Relaxed crystal structures

SiB3 (Imma), relaxed in r2SCAN+rVV10:
{"group": "Imma", "cell": {"a": 8.352, "b": 12.546, "c": 6.199}, "sites": [["Si", "8h", 0, 0.1545, 0.0026], ["Si", "8i", 0.2317, 0.25, 0.5634], ["B", "8h", 0, 0.0693, 0.7287], ["B", "8h", 0, 0.0744, 0.2763], ["B", "16j", 0.1109, 0.1127, 0.5025], ["B", "16j", 0.1751, 0.0016, 0.3448]]}

DyWB4 (Pbam), relaxed in r2SCAN+rVV10:
{"group": "Pbam", "cell": {"a": 6.012, "b": 11.619, "c": 3.609}, "sites": [["Dy", "4g", 0.1273, 0.1494, 0], ["W", "4g", 0.13, 0.4159, 0], ["B", "4h", 0.0239, 0.6932, 0.5], ["B", "4h", 0.1139, 0.5473, 0.5], ["B", "4h", 0.1337, 0.9681, 0.5], ["B", "4h", 0.2135, 0.8137, 0.5]]}

B6As (R-3m), relaxed in r2SCAN+rVV10:
{"group": "R-3m", "cell": {"a": 6.127, "c": 11.876}, "sites": [["B", "18h", 0.1032, 0.8968, 0.3815], ["B", "18h", 0.1504, 0.8496, 0.5279], ["As", "6c", 0, 0, 0.1004]]}

MgB4 (Pnma), relaxed in r2SCAN+rVV10:
{"group": "Pnma", "cell": {"a": 5.472, "b": 4.378, "c": 7.396}, "sites": [["Mg", "4c", 0.044, 0.25, 0.1388], ["B", "4c", 0.0523, 0.25, 0.6478], ["B", "4c", 0.221, 0.25, 0.8477], ["B", "8d", 0.1333, 0.0581, 0.4373]]}

FeB2 (Pnma), relaxed in r2SCAN+rVV10:
{"group": "Pnma", "cell": {"a": 4.781, "b": 4.771, "c": 3.709}, "sites": [["Fe", "4c", 0.0196, 0.25, 0.1246], ["B", "8d", 0.1617, 0.0687, 0.6073]]}

SmCrB4 (Pbam), relaxed in r2SCAN+rVV10:
{"group": "Pbam", "cell": {"a": 5.998, "b": 11.603, "c": 3.512}, "sites": [["Sm", "4g", 0.1229, 0.1515, 0], ["Cr", "4g", 0.1252, 0.4176, 0], ["B", "4h", 0.0254, 0.6896, 0.5], ["B", "4h", 0.1121, 0.5458, 0.5], ["B", "4h", 0.1398, 0.9674, 0.5], ["B", "4h", 0.2205, 0.8163, 0.5]]}

SmCrB4 (Pbam), no spin, relaxed in r2SCAN+rVV10:
{"group": "Pbam", "cell": {"a": 5.972, "b": 11.544, "c": 3.497}, "sites": [["Sm", "4g", 0.1235, 0.1507, 0], ["Cr", "4g", 0.119, 0.4222, 0], ["B", "4h", 0.0252, 0.6898, 0.5], ["B", "4h", 0.1122, 0.546, 0.5], ["B", "4h", 0.1401, 0.9672, 0.5], ["B", "4h", 0.2237, 0.8175, 0.5]]}

DyMoB4 (Pbam), relaxed in r2SCAN+rVV10:
{"group": "Pbam", "cell": {"a": 6.006, "b": 11.606, "c": 3.611}, "sites": [["Dy", "4g", 0.1272, 0.1496, 0], ["Mo", "4g", 0.1288, 0.4168, 0], ["B", "4h", 0.0241, 0.6935, 0.5], ["B", "4h", 0.1141, 0.5475, 0.5], ["B", "4h", 0.1335, 0.9681, 0.5], ["B", "4h", 0.2137, 0.8139, 0.5]]}

LuCrB4 (Pbam), relaxed in r2SCAN+rVV10:
{"group": "Pbam", "cell": {"a": 5.866, "b": 11.334, "c": 3.376}, "sites": [["Lu", "4g", 0.125, 0.1511, 0], ["Cr", "4g", 0.1273, 0.417, 0], ["B", "4h", 0.0242, 0.6927, 0.5], ["B", "4h", 0.1144, 0.5475, 0.5], ["B", "4h", 0.1353, 0.968, 0.5], ["B", "4h", 0.2148, 0.8146, 0.5]]}
